Relaxed structures: I41/amd CaCrO4(100) on R-3m Ca2PI(0001)

2 cells of CaCrO4(100) on 6 of Ca2PI(0001), with [010] along [1-100]; the film is strained by +2.9% and +2.8% in the plane and −0.9% along its normal. The learned potential PET-MAD placed the film on the substrate, for up to three pairs of terminations. DFT then relaxed up to 6 Å on each side of the interface, with the rest of the substrate held and the rest of the film rigid, and the same atoms of each slab alone.

The interface (56 Ca, 20 Cr, 18 I, 80 O and 18 P atoms), relaxed in r2SCAN+rVV10:
192
Lattice="-6.4335 -3.7144 0 6.4335 -11.1432 0 0 0 53.76" pbc="T T F"
I 4.163 -9.979 6.514
I 2.019 -6.265 6.514
I -0.126 -2.55 6.514
Ca 4.15 -7.512 8.56
Ca 2.006 -3.798 8.56
Ca -0.139 -0.083 8.56
Ca 2.249 -11.088 8.739
Ca 0.105 -7.373 8.739
Ca -2.04 -3.659 8.739
P 0.001 -12.382 9.946
P -2.144 -8.668 9.946
P -4.289 -4.954 9.946
P 2.139 -8.674 10.182
P -0.006 -4.959 10.182
P -2.151 -1.245 10.182
Ca -0.055 -9.94 11.422
Ca -2.2 -6.225 11.422
Ca -4.344 -2.511 11.422
Ca 4.337 -9.881 11.502
Ca 2.193 -6.166 11.502
Ca 0.048 -2.452 11.502
I 2.144 -11.143 13.736
I 0 -7.429 13.736
I 4.289 -7.429 13.736
I -2.145 -3.714 13.736
I 2.144 -3.714 13.736
I 0 0 13.736
Ca 0 -12.381 16.018
Ca -2.144 -8.667 16.018
Ca 2.144 -8.667 16.018
Ca -4.289 -4.952 16.018
Ca 0 -4.952 16.018
Ca -2.145 -1.238 16.018
P 0 -9.905 17.425
P 4.289 -9.905 17.425
P -2.144 -6.191 17.425
P 2.144 -6.191 17.425
P -4.289 -2.476 17.425
P 0 -2.476 17.425
Ca 2.144 -11.143 18.832
Ca 0 -7.429 18.832
Ca 4.289 -7.429 18.832
Ca -2.145 -3.714 18.832
Ca 2.144 -3.714 18.832
Ca 0 0 18.832
I 0 -12.381 21.115
I -2.144 -8.667 21.115
I 2.144 -8.667 21.115
I -4.289 -4.952 21.115
I 0 -4.952 21.115
I -2.145 -1.238 21.115
Ca 4.262 -9.913 23.329
Ca 0.042 -9.851 23.414
Ca 2.091 -6.198 23.377
Ca -4.23 -2.456 23.405
Ca -0.036 -2.512 23.369
Ca -2.105 -6.165 23.461
P -6.412 -3.709 24.645
P -2.136 -11.118 24.657
P 2.142 -3.711 24.735
P 2.143 -11.134 24.838
P -0.003 -7.416 24.942
P -2.146 -3.72 24.921
Ca -0.078 -12.423 26.062
Ca -2.239 -8.733 26.124
Ca -4.403 -4.991 26.122
Ca 4.404 -12.28 26.227
Ca 2.292 -8.607 26.25
Ca 0.116 -4.869 26.353
I 4.433 -9.834 28.181
I 2.339 -6.165 28.401
I 0.049 -2.307 28.352
O -0.234 -12.462 30.539
O 2.485 -10.469 30.545
O -3.636 -6.951 30.491
O -0.552 -4.88 30.488
O 4.765 -11.485 31.619
O 3.916 -7.749 31.628
O -0.686 -7.282 31.695
O -3.496 -4.53 31.676
Ca 0.645 -14.405 31.848
O 2.535 -12.863 31.785
Cr -0.872 -11.628 31.764
Cr 3.12 -11.314 31.765
O -0.291 -10.078 31.788
Ca -2.569 -8.836 31.821
Ca 1.606 -8.54 31.845
Cr -4.113 -6.066 31.753
O 1.572 -5.946 31.795
Cr -0.072 -5.745 31.762
Ca -1.618 -2.969 31.823
O 0.676 -2.143 31.781
O -0.425 -12.535 33.082
O 2.68 -10.41 33.085
O -3.562 -6.942 33.053
O -0.627 -4.856 33.052
O -2.23 -9.439 34.032
O 1.246 -7.949 34.04
O -5.423 -3.845 34.038
O -1.948 -2.355 34.03
Ca -0.07 -13.099 35.316
O 2.332 -12.438 35.337
O 4.576 -11.091 35.319
O -0.075 -10.497 35.336
Cr -1.707 -10.322 35.324
Ca 2.327 -9.835 35.318
O 4.113 -8.13 35.321
Ca -3.289 -7.534 35.305
Cr 0.736 -7.05 35.324
O -0.895 -6.877 35.346
O 1.346 -5.525 35.298
O -3.281 -4.919 35.344
Cr -4.912 -4.744 35.325
Ca -0.886 -4.261 35.305
O 0.913 -2.554 35.301
Cr -2.469 -1.471 35.323
O -2.249 -9.46 36.616
O 1.291 -7.903 36.615
O -5.466 -3.889 36.616
O -1.926 -2.331 36.615
O -0.32 -12.547 37.566
O 2.579 -10.389 37.567
O -3.537 -6.976 37.566
O -0.638 -4.818 37.567
O 2.575 -12.741 38.878
Cr -0.899 -11.712 38.879
O 4.8 -11.464 38.881
Cr 3.158 -11.224 38.879
O -0.316 -10.195 38.877
Ca -2.5 -8.905 38.878
Ca 1.545 -8.46 38.879
O 3.893 -7.756 38.878
O -0.642 -7.17 38.878
Cr -4.116 -6.14 38.879
O 1.583 -5.892 38.881
Cr -0.059 -5.653 38.879
O -3.532 -4.624 38.877
Ca -5.717 -3.333 38.878
Ca -1.672 -2.888 38.879
O 0.676 -2.185 38.878
O -0.317 -12.546 40.19
O 2.576 -10.389 40.191
O -3.534 -6.974 40.19
O -0.641 -4.817 40.191
O -2.247 -9.461 41.142
O 1.288 -7.904 41.142
O -5.463 -3.889 41.142
O -1.928 -2.333 41.142
O 2.323 -12.442 42.412
O -0.066 -10.497 42.412
Cr -1.698 -10.316 42.432
Cr 0.738 -7.049 42.432
O -0.893 -6.87 42.412
O -3.283 -4.926 42.412
Cr -4.914 -4.745 42.432
Cr -2.479 -1.477 42.432
Ca -0.074 -13.097 42.455
O 4.571 -11.099 42.451
Ca 2.335 -9.838 42.455
O 4.119 -8.123 42.453
Ca -3.291 -7.525 42.455
O 1.355 -5.527 42.451
Ca -0.882 -4.267 42.455
O 0.902 -2.552 42.453
O -2.204 -9.42 43.72
O 1.244 -7.944 43.721
O -5.421 -3.848 43.72
O -1.972 -2.372 43.721
O -0.401 -12.514 44.701
O 2.652 -10.431 44.7
O -3.617 -6.942 44.701
O -0.565 -4.859 44.7
Ca 0.673 -14.393 45.913
Ca -2.543 -8.821 45.913
Ca 1.582 -8.551 45.913
Ca -1.635 -2.979 45.913
Cr -0.916 -11.648 46.023
Cr 3.169 -11.296 46.023
Cr -4.132 -6.077 46.023
Cr -0.048 -5.724 46.023
O 2.545 -12.832 46.074
O 4.813 -11.511 46.061
O -0.292 -10.112 46.075
O 3.874 -7.718 46.057
O -0.672 -7.26 46.074
O 1.596 -5.939 46.061
O -3.509 -4.541 46.075
O 0.658 -2.147 46.057
O -0.401 -12.547 47.255
O 2.653 -10.396 47.252
O -3.618 -6.976 47.255
O -0.564 -4.824 47.252

The strained slab of I41/amd CaCrO4(100) alone (20 Ca, 20 Cr and 80 O atoms), relaxed in r2SCAN+rVV10:
120
Lattice="-6.4335 -3.7144 0 6.4335 -11.1432 0 0 0 30.24" pbc="T T F"
O -0.4 -12.535 6.758
O 2.656 -10.385 6.758
O -3.617 -6.962 6.759
O -0.561 -4.813 6.759
O 2.543 -12.819 7.942
O -0.288 -10.1 7.942
O -0.673 -7.246 7.946
O -3.503 -4.529 7.946
Cr -0.913 -11.636 7.99
O 4.813 -11.501 7.957
Cr 3.169 -11.284 7.99
O 3.877 -7.705 7.957
Cr -4.129 -6.065 7.993
O 1.595 -5.926 7.96
Cr -0.048 -5.71 7.993
O 0.661 -2.134 7.961
Ca 0.667 -14.372 8.093
Ca -2.549 -8.8 8.092
Ca 1.589 -8.546 8.092
Ca -1.626 -2.976 8.09
O -0.396 -12.504 9.311
O 2.653 -10.416 9.312
O -3.611 -6.934 9.314
O -0.566 -4.84 9.313
O -2.202 -9.408 10.288
O 1.246 -7.943 10.287
O -5.421 -3.829 10.288
O -1.972 -2.367 10.287
Ca -0.075 -13.087 11.558
O 2.326 -12.431 11.599
O 4.573 -11.09 11.555
O -0.066 -10.489 11.599
Cr -1.697 -10.307 11.576
Ca 2.337 -9.835 11.558
O 4.121 -8.114 11.557
Ca -3.29 -7.519 11.559
Cr 0.74 -7.041 11.574
O -0.892 -6.862 11.596
O 1.355 -5.519 11.553
O -3.284 -4.912 11.596
Cr -4.915 -4.732 11.574
Ca -0.887 -4.249 11.559
O 0.903 -2.539 11.553
Cr -2.477 -1.468 11.575
O -2.249 -9.451 12.868
O 1.291 -7.894 12.867
O -5.465 -3.88 12.868
O -1.925 -2.322 12.867
O -0.32 -12.538 13.819
O 2.579 -10.38 13.819
O -3.536 -6.967 13.819
O -0.638 -4.808 13.819
O 2.575 -12.732 15.13
Cr -0.899 -11.703 15.131
O 4.8 -11.455 15.133
Cr 3.158 -11.215 15.131
O -0.315 -10.186 15.129
Ca -2.499 -8.896 15.13
Ca 1.546 -8.451 15.131
O 3.893 -7.747 15.13
O -0.642 -7.161 15.13
Cr -4.116 -6.131 15.131
O 1.584 -5.883 15.133
Cr -0.059 -5.644 15.131
O -3.532 -4.615 15.129
Ca -5.716 -3.324 15.13
Ca -1.671 -2.879 15.131
O 0.676 -2.176 15.13
O -0.317 -12.537 16.442
O 2.577 -10.38 16.443
O -3.534 -6.965 16.442
O -0.64 -4.808 16.443
O -2.246 -9.451 17.394
O 1.289 -7.895 17.394
O -5.463 -3.88 17.394
O -1.928 -2.324 17.394
Ca -0.074 -13.088 18.707
O 2.324 -12.433 18.664
O 4.572 -11.09 18.703
O -0.066 -10.488 18.664
Cr -1.697 -10.307 18.684
Ca 2.335 -9.829 18.707
O 4.119 -8.114 18.705
Ca -3.291 -7.516 18.707
Cr 0.739 -7.04 18.684
O -0.893 -6.861 18.664
O 1.355 -5.518 18.703
O -3.282 -4.917 18.664
Cr -4.914 -4.736 18.684
Ca -0.882 -4.258 18.707
O 0.902 -2.542 18.705
Cr -2.478 -1.468 18.684
O -2.204 -9.411 19.972
O 1.245 -7.935 19.973
O -5.421 -3.839 19.972
O -1.972 -2.363 19.973
O -0.4 -12.505 20.953
O 2.652 -10.422 20.953
O -3.617 -6.933 20.953
O -0.565 -4.85 20.953
Ca 0.674 -14.383 22.165
Ca -2.543 -8.812 22.165
Ca 1.583 -8.542 22.165
Ca -1.634 -2.97 22.165
O 2.545 -12.822 22.326
Cr -0.915 -11.639 22.275
O 4.813 -11.502 22.313
Cr 3.169 -11.287 22.275
O -0.291 -10.103 22.327
O 3.875 -7.709 22.309
O -0.672 -7.251 22.326
Cr -4.132 -6.067 22.275
O 1.596 -5.93 22.313
Cr -0.048 -5.715 22.275
O -3.508 -4.532 22.327
O 0.658 -2.137 22.309
O -0.401 -12.538 23.507
O 2.653 -10.387 23.504
O -3.617 -6.966 23.507
O -0.563 -4.815 23.504
